Relaxed structures: Pnma SrIn2O4(001) on Fd-3m Si(110)

2 cells of SrIn2O4(001) on 3 of Si(110), with [010] along [1-1-2]; the film is strained by +1.6% and −4.3% in the plane and +1.1% along its normal. The learned potential PET-MAD placed the film on the substrate, for up to three pairs of terminations. DFT then relaxed up to 6 Å on each side of the interface, with the rest of the substrate held and the rest of the film rigid, and the same atoms of each slab alone.

The interface (6 H, 32 In, 64 O, 72 Si and 16 Sr atoms), relaxed in r2SCAN+rVV10:
190
Lattice="3.8403 5.431 0 -7.6806 5.431 0 0 0 60.48" pbc="T T F"
H 0.008 2.223 7.202
H -5.749 4.58 7.202
H -1.909 4.58 7.202
H 1.932 4.58 7.202
H -3.832 7.654 7.202
H 0.008 7.654 7.202
Si 0.008 1.355 8.418
Si -5.753 5.451 8.417
Si -1.913 5.451 8.417
Si 1.927 5.451 8.417
Si -3.832 6.786 8.418
Si 0.008 6.786 8.418
Si -3.835 2.723 10.318
Si 0.006 2.723 10.318
Si -5.754 4.077 10.316
Si -1.914 4.077 10.316
Si 1.927 4.077 10.316
Si -3.835 8.154 10.318
Si 0.004 1.359 12.23
Si -5.758 5.435 12.232
Si -1.918 5.435 12.232
Si 1.922 5.435 12.232
Si -3.836 6.79 12.23
Si 0.004 6.79 12.23
Si -3.84 2.716 14.145
Si 0 2.716 14.145
Si -5.76 4.073 14.145
Si -1.92 4.073 14.145
Si 1.92 4.073 14.145
Si -3.84 8.146 14.145
Si 0 1.358 16.065
Si -5.76 5.431 16.065
Si -1.92 5.431 16.065
Si 1.92 5.431 16.065
Si -3.84 6.789 16.065
Si 0 6.789 16.065
Si -3.84 2.716 17.985
Si 0 2.716 17.985
Si -5.76 4.073 17.985
Si -1.92 4.073 17.985
Si 1.92 4.073 17.985
Si -3.84 8.146 17.985
Si 0 1.358 19.905
Si -5.76 5.431 19.905
Si -1.92 5.431 19.905
Si 1.92 5.431 19.905
Si -3.84 6.789 19.905
Si 0 6.789 19.905
Si -3.84 2.716 21.826
Si 0 2.716 21.826
Si -5.76 4.073 21.826
Si -1.92 4.073 21.826
Si 1.92 4.073 21.826
Si -3.84 8.146 21.826
Si 0 1.358 23.746
Si -5.76 5.431 23.746
Si -1.92 5.431 23.746
Si 1.92 5.431 23.746
Si -3.84 6.789 23.746
Si 0 6.789 23.746
Si -3.816 2.75 25.648
Si -3.861 8.135 25.647
Si -1.93 9.468 25.633
Si 0.007 2.702 25.683
Si -1.89 4.094 25.675
Si 1.91 4.075 25.681
Si -1.891 5.55 27.536
Si -3.894 6.768 27.539
Si 0.03 1.255 27.555
Si -5.748 5.331 27.559
Si 1.895 5.445 27.611
Si 0.036 6.876 27.592
Si -1.748 4.116 29.344
Si 0.042 2.639 29.406
Si -3.753 2.857 29.486
Si 1.915 4.019 29.457
Si -3.932 8.016 29.48
Si -2.089 9.501 29.52
O -1.42 4.736 30.907
O -0.023 2.042 31.04
O 0.434 7.528 30.979
O 1.858 4.671 31.067
Sr -3.17 6.111 31.816
In -3.659 10.682 31.895
In 0.284 5.653 32.151
In -1.604 2.91 32.261
In -5.687 7.983 32.265
Sr -1.262 8.833 32.263
O -5.384 5.814 32.662
O -3.572 8.388 32.681
O -1.22 6.681 33.326
O -3.083 4.044 33.363
O -0.231 4.031 33.583
O 1.622 6.746 33.606
O -3.718 10.63 34.347
O -5.69 7.933 34.445
In -1.809 5.151 34.776
In -5.463 5.741 34.8
In 0.16 7.826 34.834
In -3.553 8.455 34.806
Sr -0.278 2.041 35.305
Sr 1.646 4.783 35.282
O -1.501 9.028 35.395
O -3.446 6.331 35.494
O -2.276 3.463 36.047
O -0.376 6.163 36.048
O -6.152 6.204 36.805
O -4.232 8.919 36.805
O 0.395 3.611 37.372
O 2.315 6.327 37.372
Sr -4.125 4.771 37.557
Sr -2.205 7.487 37.557
In -1.592 2.979 38.067
In 0.328 5.694 38.067
In -5.644 7.881 38.09
In -3.724 10.596 38.09
O -1.806 5.164 38.464
O 0.115 7.879 38.464
O -4.085 6.79 39.126
O -2.165 9.506 39.126
O 0.722 1.34 39.554
O 2.642 4.056 39.554
O -1.559 2.967 40.216
O 0.362 5.683 40.216
In -1.772 5.151 40.613
In -5.4 5.683 40.591
In 0.148 7.866 40.613
In -3.48 8.398 40.591
Sr 0.762 3.363 41.125
Sr 2.683 6.078 41.125
O -3.76 4.519 41.308
O -1.84 7.234 41.308
O -4.892 7.36 41.875
O -2.972 10.076 41.875
O -1.052 4.644 42.627
O 0.868 7.36 42.627
O 0.081 1.804 43.194
O 2.001 4.519 43.194
Sr -3.078 6.08 43.376
Sr -1.157 8.795 43.376
In -1.56 2.966 43.911
In 0.36 5.682 43.911
In -5.613 7.866 43.891
In -3.692 10.582 43.891
O -5.399 5.682 44.285
O -3.479 8.398 44.285
O -3.118 4.058 44.947
O -1.198 6.773 44.947
O -0.244 4.076 45.376
O 1.676 6.792 45.376
O -5.646 7.877 46.039
O -3.726 10.592 46.039
In -1.803 5.167 46.412
In -5.432 5.694 46.435
In 0.117 7.882 46.412
In -3.512 8.409 46.435
Sr -0.285 2.053 46.945
Sr 1.635 4.768 46.945
O -3.444 6.327 47.131
O -1.524 9.042 47.131
O -2.312 3.49 47.696
O -0.392 6.205 47.696
O -6.158 6.208 48.416
O -4.238 8.923 48.416
O 0.384 3.619 49.019
O 2.305 6.334 49.019
Sr -4.146 4.789 49.205
Sr -2.226 7.505 49.205
In -1.573 2.967 49.728
In 0.347 5.683 49.728
In -5.625 7.868 49.706
In -3.705 10.584 49.706
O -1.775 5.147 50.057
O 0.146 7.862 50.057
O -4.094 6.787 50.754
O -2.174 9.503 50.754
O 0.601 1.431 51.074
O 2.521 4.146 51.074
O -1.679 3.043 52.036
O 0.241 5.758 52.036
In -2.018 5.322 52.137
In -0.097 8.038 52.137
In -5.494 5.743 52.366
In -3.574 8.458 52.366
Sr 0.724 3.381 52.566
Sr 2.645 6.096 52.566
O -3.812 4.554 52.815
O -1.892 7.27 52.815
O -5.179 7.558 53.349
O -3.259 10.274 53.349

The strained slab of Pnma SrIn2O4(001) alone (32 In, 64 O and 16 Sr atoms), relaxed in r2SCAN+rVV10:
112
Lattice="3.8403 5.431 0 -7.6806 5.431 0 0 0 35.84" pbc="T T F"
O -1.328 4.831 6.824
O 0.592 7.547 6.824
O 0.032 1.832 7.357
O 1.953 4.548 7.357
Sr -3.105 6.086 7.598
Sr -1.185 8.802 7.598
In -1.646 3.019 7.819
In 0.274 5.735 7.819
In 1.831 2.597 8.032
In 3.751 5.312 8.032
O -5.511 5.75 8.139
O -3.591 8.466 8.139
O -3.236 4.142 9.097
O -1.315 6.857 9.097
O -0.247 4.065 9.415
O 1.673 6.781 9.415
O -5.615 7.861 10.11
O -3.695 10.576 10.11
In -1.784 5.151 10.468
In -5.414 5.682 10.452
In 0.137 7.867 10.468
In -3.494 8.398 10.452
Sr -0.302 2.068 10.977
Sr 1.618 4.783 10.977
O -3.453 6.332 11.15
O -1.533 9.048 11.15
O -2.314 3.489 11.749
O -0.394 6.205 11.749
O -6.15 6.201 12.474
O -4.23 8.916 12.474
O 0.398 3.608 13.041
O 2.318 6.324 13.041
Sr -4.122 4.768 13.226
Sr -2.202 7.484 13.226
In -1.59 2.976 13.736
In 0.33 5.691 13.736
In -5.642 7.878 13.759
In -3.721 10.593 13.759
O -1.803 5.161 14.132
O 0.117 7.876 14.132
O -4.082 6.788 14.795
O -2.162 9.503 14.795
O 0.724 1.337 15.223
O 2.644 4.053 15.223
O -1.556 2.965 15.885
O 0.364 5.68 15.885
In -1.769 5.148 16.281
In -5.397 5.68 16.26
In 0.151 7.863 16.281
In -3.477 8.395 16.26
Sr 0.765 3.36 16.794
Sr 2.685 6.075 16.794
O -3.757 4.516 16.976
O -1.837 7.232 16.976
O -4.889 7.357 17.544
O -2.969 10.073 17.544
O -1.049 4.641 18.295
O 0.871 7.357 18.295
O 0.083 1.801 18.863
O 2.003 4.516 18.863
Sr -3.075 6.077 19.045
Sr -1.155 8.792 19.045
In -1.558 2.964 19.58
In 0.363 5.679 19.58
In -5.61 7.863 19.559
In -3.69 10.579 19.559
O -5.396 5.68 19.954
O -3.476 8.395 19.954
O -3.115 4.055 20.616
O -1.195 6.771 20.616
O -0.241 4.073 21.045
O 1.679 6.789 21.045
O -5.643 7.874 21.707
O -3.723 10.589 21.707
In -1.8 5.164 22.081
In -5.429 5.691 22.104
In 0.12 7.879 22.081
In -3.509 8.407 22.104
Sr -0.283 2.05 22.614
Sr 1.638 4.765 22.614
O -3.442 6.324 22.8
O -1.521 9.039 22.8
O -2.309 3.487 23.365
O -0.389 6.202 23.365
O -6.155 6.205 24.084
O -4.235 8.92 24.084
O 0.387 3.616 24.688
O 2.307 6.332 24.688
Sr -4.144 4.786 24.873
Sr -2.224 7.502 24.873
In -1.571 2.964 25.396
In 0.349 5.68 25.396
In -5.622 7.865 25.374
In -3.702 10.581 25.374
O -1.772 5.144 25.726
O 0.148 7.859 25.726
O -4.091 6.784 26.423
O -2.171 9.5 26.423
O 0.604 1.428 26.742
O 2.524 4.143 26.742
O -1.677 3.04 27.705
O 0.244 5.755 27.705
In -2.015 5.32 27.806
In -0.095 8.035 27.806
In -5.491 5.74 28.035
In -3.571 8.455 28.035
Sr 0.727 3.378 28.234
Sr 2.647 6.093 28.234
O -3.809 4.551 28.484
O -1.889 7.267 28.484
O -5.176 7.555 29.017
O -3.256 10.271 29.017
